Relaxed structures: F-43m SiC(110) on I4/mmm Ba2ZrO4(001)

4 cells of SiC(110) on 3 of Ba2ZrO4(001), with [1-10] along [1-10]; the film is strained by +1.9% and −3.9% in the plane and −0.3% along its normal. The learned potential PET-MAD placed the film on the substrate, for up to three pairs of terminations. DFT then relaxed up to 6 Å on each side of the interface, with the rest of the substrate held and the rest of the film rigid, and the same atoms of each slab alone.

The interface (18 Ba, 48 C, 36 O, 48 Si and 9 Zr atoms), relaxed in r2SCAN+rVV10:
159
Lattice="4.1816 4.1816 0 -8.3632 4.1816 0 0 0 50.4" pbc="T T F"
O -4.193 4.186 6.806
O -0.012 4.186 6.806
O 4.17 4.186 6.806
Ba -2.087 2.093 6.924
Ba 2.094 2.093 6.924
Ba -2.087 6.275 6.924
Zr -0.003 0.002 8.87
O -0.007 2.093 8.876
O -6.277 4.179 8.873
Zr -4.185 4.184 8.87
O -2.095 4.179 8.873
Zr -0.003 4.184 8.87
O 2.086 4.179 8.873
O -4.188 6.275 8.876
O -0.007 6.275 8.876
Ba -2.094 2.091 10.878
Ba 2.088 2.091 10.878
Ba -2.094 6.273 10.878
O -0.006 0.008 11.02
O -4.187 4.19 11.02
O -0.005 4.19 11.02
O -2.091 2.091 13.483
O 2.091 2.091 13.483
O -2.091 6.272 13.483
Ba 0 0 13.619
Ba -4.182 4.182 13.619
Ba 0 4.182 13.619
O -4.182 2.091 15.602
Zr -2.091 2.091 15.602
O 0 2.091 15.602
Zr 2.091 2.091 15.602
O -6.272 4.182 15.602
O -2.091 4.182 15.602
O 2.091 4.182 15.602
O -4.182 6.272 15.602
Zr -2.091 6.272 15.602
Ba 0 0 17.584
Ba -4.182 4.182 17.584
Ba 0 4.182 17.584
O -2.091 2.091 17.72
O 2.091 2.091 17.72
O -2.091 6.272 17.72
O -4.17 8.35 20.088
Ba -2.066 2.066 20.338
O -4.07 4.069 20.34
O -0.195 4.376 20.254
Ba -6.252 6.252 20.368
Ba -2.133 6.314 20.393
O -0.02 2.151 22.116
O 2.03 4.201 22.116
Zr -0.003 4.184 22.247
O -6.236 4.185 22.278
O -4.186 6.235 22.278
Zr -4.159 8.34 22.32
Zr -4.183 4.182 22.353
O -2.094 4.197 22.627
O -0.016 6.275 22.627
O -0.23 0.228 24.17
Ba -2.017 2.016 24.299
Ba 2.057 2.124 24.351
Ba -1.876 6.057 24.748
O 0.299 3.881 24.882
O -4.488 4.486 25.118
Si 0.081 4.099 26.595
C -1.685 3.76 26.737
C -6.802 4.783 26.741
Si -4.979 4.977 26.687
C 0.419 5.865 26.737
C -4.785 6.801 26.741
Si -3.182 7.362 27.113
Si -2.119 2.117 27.2
C 0.943 3.237 28.131
Si 0.739 1.407 28.189
Si 2.773 3.44 28.189
C -1.102 1.1 28.287
Si -4.52 2.432 28.255
C -4.245 4.243 28.256
Si -2.434 4.519 28.255
C -2.168 6.348 28.266
Si 0.189 3.991 29.746
C -1.651 3.745 29.804
C -6.889 4.81 29.787
Si -5.045 5.043 29.774
C 0.435 5.831 29.804
C -4.811 6.888 29.788
Si -2.973 7.153 29.832
Si -1.903 1.902 29.856
C -1.123 1.121 31.349
Si 0.717 1.385 31.323
Si -4.518 2.427 31.329
C 0.955 3.225 31.306
Si 2.794 3.463 31.323
C -4.27 4.269 31.32
Si -2.428 4.516 31.329
C -2.178 6.358 31.331
Si -1.907 1.905 32.862
C -1.657 3.746 32.862
Si 0.184 3.995 32.862
C -6.884 4.792 32.862
Si -5.043 5.041 32.862
C 0.434 5.837 32.862
C -4.793 6.882 32.862
Si -2.952 7.132 32.862
C -1.134 1.133 34.395
Si 0.707 1.382 34.395
Si -4.52 2.427 34.395
C 0.957 3.223 34.395
Si 2.798 3.473 34.395
C -4.271 4.269 34.395
Si -2.429 4.518 34.395
C -2.18 6.36 34.395
Si -1.907 1.905 35.928
C -1.657 3.746 35.928
Si 0.184 3.995 35.928
C -6.884 4.792 35.928
Si -5.043 5.041 35.928
C 0.434 5.837 35.928
C -4.793 6.882 35.928
Si -2.952 7.132 35.928
C -1.134 1.133 37.461
Si 0.707 1.382 37.461
Si -4.52 2.427 37.461
C 0.957 3.223 37.461
Si 2.798 3.473 37.461
C -4.271 4.269 37.461
Si -2.429 4.518 37.461
C -2.18 6.36 37.461
Si -1.905 1.903 38.993
C -1.655 3.743 38.989
Si 0.186 3.993 38.993
C -6.882 4.789 38.989
Si -5.041 5.039 38.993
C 0.436 5.834 38.989
C -4.791 6.88 38.989
Si -2.95 7.13 38.993
C -1.138 1.135 40.529
Si 0.704 1.383 40.502
Si -4.523 2.429 40.502
C 0.953 3.226 40.529
Si 2.795 3.474 40.502
C -4.274 4.271 40.529
Si -2.432 4.52 40.502
C -2.184 6.362 40.529
Si -1.908 1.902 42.107
C -1.643 3.728 42.062
Si 0.183 3.993 42.107
C -6.87 4.773 42.062
Si -5.044 5.039 42.107
C 0.448 5.819 42.062
C -4.779 6.864 42.062
Si -2.953 7.129 42.107
Si 0.545 1.538 43.324
Si -4.682 2.584 43.324
Si 2.636 3.629 43.324
Si -2.591 4.675 43.324
C -1.122 1.115 43.579
C 0.969 3.206 43.579
C -4.258 4.252 43.579
C -2.167 6.343 43.579

The strained slab of F-43m SiC(110) alone (48 C and 48 Si atoms), relaxed in r2SCAN+rVV10:
96
Lattice="4.1816 4.1816 0 -8.3632 4.1816 0 0 0 30.24" pbc="T T F"
C -1.647 3.737 6.693
C -6.875 4.782 6.693
C 0.443 5.828 6.693
C -4.784 6.873 6.693
Si -2.057 2.055 6.937
Si 0.035 4.146 6.937
Si -5.193 5.191 6.937
Si -3.102 7.282 6.937
C -1.12 1.119 8.21
Si 0.705 1.385 8.164
Si -4.522 2.43 8.164
C 0.971 3.21 8.21
Si 2.796 3.476 8.164
C -4.257 4.255 8.21
Si -2.432 4.521 8.164
C -2.165 6.346 8.21
Si -1.919 1.918 9.769
C -1.669 3.758 9.751
Si 0.172 4.009 9.769
C -6.896 4.804 9.751
Si -5.055 5.054 9.769
C 0.422 5.849 9.751
C -4.805 6.895 9.751
Si -2.965 7.145 9.769
C -1.137 1.137 11.288
Si 0.704 1.387 11.283
Si -4.523 2.432 11.283
C 0.953 3.228 11.288
Si 2.794 3.478 11.283
C -4.274 4.273 11.288
Si -2.432 4.523 11.283
C -2.183 6.364 11.288
Si -1.912 1.912 12.821
C -1.663 3.753 12.821
Si 0.179 4.003 12.821
C -6.89 4.799 12.821
Si -5.048 5.048 12.821
C 0.428 5.844 12.821
C -4.799 6.89 12.821
Si -2.957 7.139 12.821
C -1.14 1.14 14.354
Si 0.702 1.389 14.354
Si -4.526 2.435 14.354
C 0.951 3.231 14.354
Si 2.792 3.48 14.354
C -4.276 4.276 14.354
Si -2.435 4.525 14.354
C -2.185 6.367 14.354
Si -1.912 1.912 15.887
C -1.663 3.753 15.887
Si 0.179 4.003 15.887
C -6.89 4.799 15.887
Si -5.048 5.048 15.887
C 0.428 5.844 15.887
C -4.799 6.89 15.887
Si -2.957 7.139 15.887
C -1.14 1.14 17.42
Si 0.702 1.389 17.42
Si -4.526 2.435 17.42
C 0.951 3.231 17.42
Si 2.792 3.48 17.42
C -4.276 4.276 17.42
Si -2.435 4.525 17.42
C -2.185 6.367 17.42
C -1.661 3.751 18.947
C -6.888 4.796 18.947
C 0.43 5.842 18.947
C -4.797 6.887 18.947
Si -1.91 1.91 18.952
Si 0.181 4.001 18.952
Si -5.047 5.046 18.952
Si -2.956 7.137 18.952
C -1.144 1.143 20.488
Si 0.699 1.391 20.461
Si -4.529 2.436 20.461
C 0.947 3.233 20.488
Si 2.789 3.481 20.461
C -4.28 4.279 20.488
Si -2.438 4.527 20.461
C -2.189 6.37 20.488
C -1.649 3.735 22.021
C -6.876 4.78 22.021
C 0.442 5.826 22.021
C -4.785 6.871 22.021
Si -1.913 1.91 22.066
Si 0.177 4 22.066
Si -5.05 5.046 22.066
Si -2.959 7.137 22.066
Si 0.54 1.546 23.283
Si -4.687 2.591 23.283
Si 2.631 3.636 23.283
Si -2.596 4.682 23.283
C -1.128 1.123 23.538
C 0.963 3.214 23.538
C -4.264 4.259 23.538
C -2.173 6.35 23.538
